Relaxed crystal structures

Ti2TaN (R-3m), relaxed in r2SCAN:
{"group": "R-3m", "cell": {"a": 2.96, "c": 21.771}, "sites": [["N", "3a", 0, 0, 0], ["Ta", "3b", 0, 0, 0.5], ["Ti", "6c", 0, 0, 0.2787]]}

ScTiMoN (R3m), relaxed in r2SCAN:
{"group": "R3m", "cell": {"a": 2.985, "c": 21.865}, "sites": [["N", "3a", 0, 0, 0], ["Mo", "3a", 0, 0, 0.5082], ["Ti", "3a", 0, 0, 0.2808], ["Sc", "3a", 0, 0, 0.7282]]}

ScTiN (P3m1), relaxed in r2SCAN:
{"group": "P3m1", "cell": {"a": 3.099, "c": 5.086}, "sites": [["N", "1a", 0, 0, 0], ["Ti", "1b", "1/3", "2/3", 0.2151], ["Sc", "1c", "2/3", "1/3", 0.7485]]}
